Relaxed crystal structures

Tb2SnI2 (R-3m), relaxed in vdW-DF3-opt2:
{"group": "R-3m", "cell": {"a": 4.323, "c": 31.737}, "sites": [["Tb", "6c", 0, 0, 0.3874], ["Sn", "3a", 0, 0, 0], ["I", "6c", 0, 0, 0.2186]]}

La2TeI2 (R-3m), relaxed in vdW-DF3-opt2:
{"group": "R-3m", "cell": {"a": 4.485, "c": 32.587}, "sites": [["La", "6c", 0, 0, 0.3881], ["Te", "3a", 0, 0, 0], ["I", "6c", 0, 0, 0.2164]]}

La2PBr2 (R-3m), relaxed in vdW-DF3-opt2:
{"group": "R-3m", "cell": {"a": 4.225, "c": 29.936}, "sites": [["La", "6c", 0, 0, 0.388], ["P", "3a", 0, 0, 0], ["Br", "6c", 0, 0, 0.2163]]}

Cs3I2 (R-3m), relaxed in vdW-DF3-opt2:
{"group": "R-3m", "cell": {"a": 5.294, "c": 41.284}, "sites": [["Cs", "3a", 0, 0, 0], ["I", "6c", 0, 0, 0.3885], ["Cs", "6c", 0, 0, 0.2219]]}

Ba2AuI2 (R-3m), relaxed in vdW-DF3-opt2:
{"group": "R-3m", "cell": {"a": 4.817, "c": 33.053}, "sites": [["Ba", "6c", 0, 0, 0.3915], ["Au", "3a", 0, 0, 0], ["I", "6c", 0, 0, 0.2152]]}

Ba2IrI2 (R-3m), relaxed in vdW-DF3-opt2:
{"group": "R-3m", "cell": {"a": 4.663, "c": 33.251}, "sites": [["Ba", "6c", 0, 0, 0.3899], ["Ir", "3a", 0, 0, 0], ["I", "6c", 0, 0, 0.2153]]}

La2GeI2 (R-3m), relaxed in vdW-DF3-opt2:
{"group": "R-3m", "cell": {"a": 4.441, "c": 32.24}, "sites": [["La", "6c", 0, 0, 0.3855], ["Ge", "3a", 0, 0, 0], ["I", "6c", 0, 0, 0.2175]]}

La2SnI2 (R-3m), relaxed in vdW-DF3-opt2:
{"group": "R-3m", "cell": {"a": 4.587, "c": 32.307}, "sites": [["La", "6c", 0, 0, 0.3892], ["Sn", "3a", 0, 0, 0], ["I", "6c", 0, 0, 0.2168]]}

La2BiBr2 (R-3m), relaxed in vdW-DF3-opt2:
{"group": "R-3m", "cell": {"a": 4.493, "c": 29.991}, "sites": [["La", "6c", 0, 0, 0.3962], ["Bi", "3a", 0, 0, 0], ["Br", "6c", 0, 0, 0.2136]]}

Ac2BiI2 (R-3m), relaxed in vdW-DF3-opt2:
{"group": "R-3m", "cell": {"a": 4.741, "c": 32.943}, "sites": [["Ac", "6c", 0, 0, 0.3907], ["Bi", "3a", 0, 0, 0], ["I", "6c", 0, 0, 0.2143]]}

PbAc2I2 (R-3m), relaxed in vdW-DF3-opt2:
{"group": "R-3m", "cell": {"a": 4.812, "c": 32.573}, "sites": [["Ac", "6c", 0, 0, 0.3901], ["Pb", "3a", 0, 0, 0], ["I", "6c", 0, 0, 0.2153]]}

TlAc2I2 (R-3m), relaxed in vdW-DF3-opt2:
{"group": "R-3m", "cell": {"a": 4.579, "c": 34.686}, "sites": [["Ac", "6c", 0, 0, 0.3925], ["Tl", "3a", 0, 0, 0], ["I", "6c", 0, 0, 0.2131]]}

Ac2BiI2 (R-3m), relaxed in r2SCAN+rVV10:
{"group": "R-3m", "cell": {"a": 4.767, "c": 33.251}, "sites": [["Ac", "6c", 0, 0, 0.3901], ["Bi", "3a", 0, 0, 0], ["I", "6c", 0, 0, 0.2153]]}
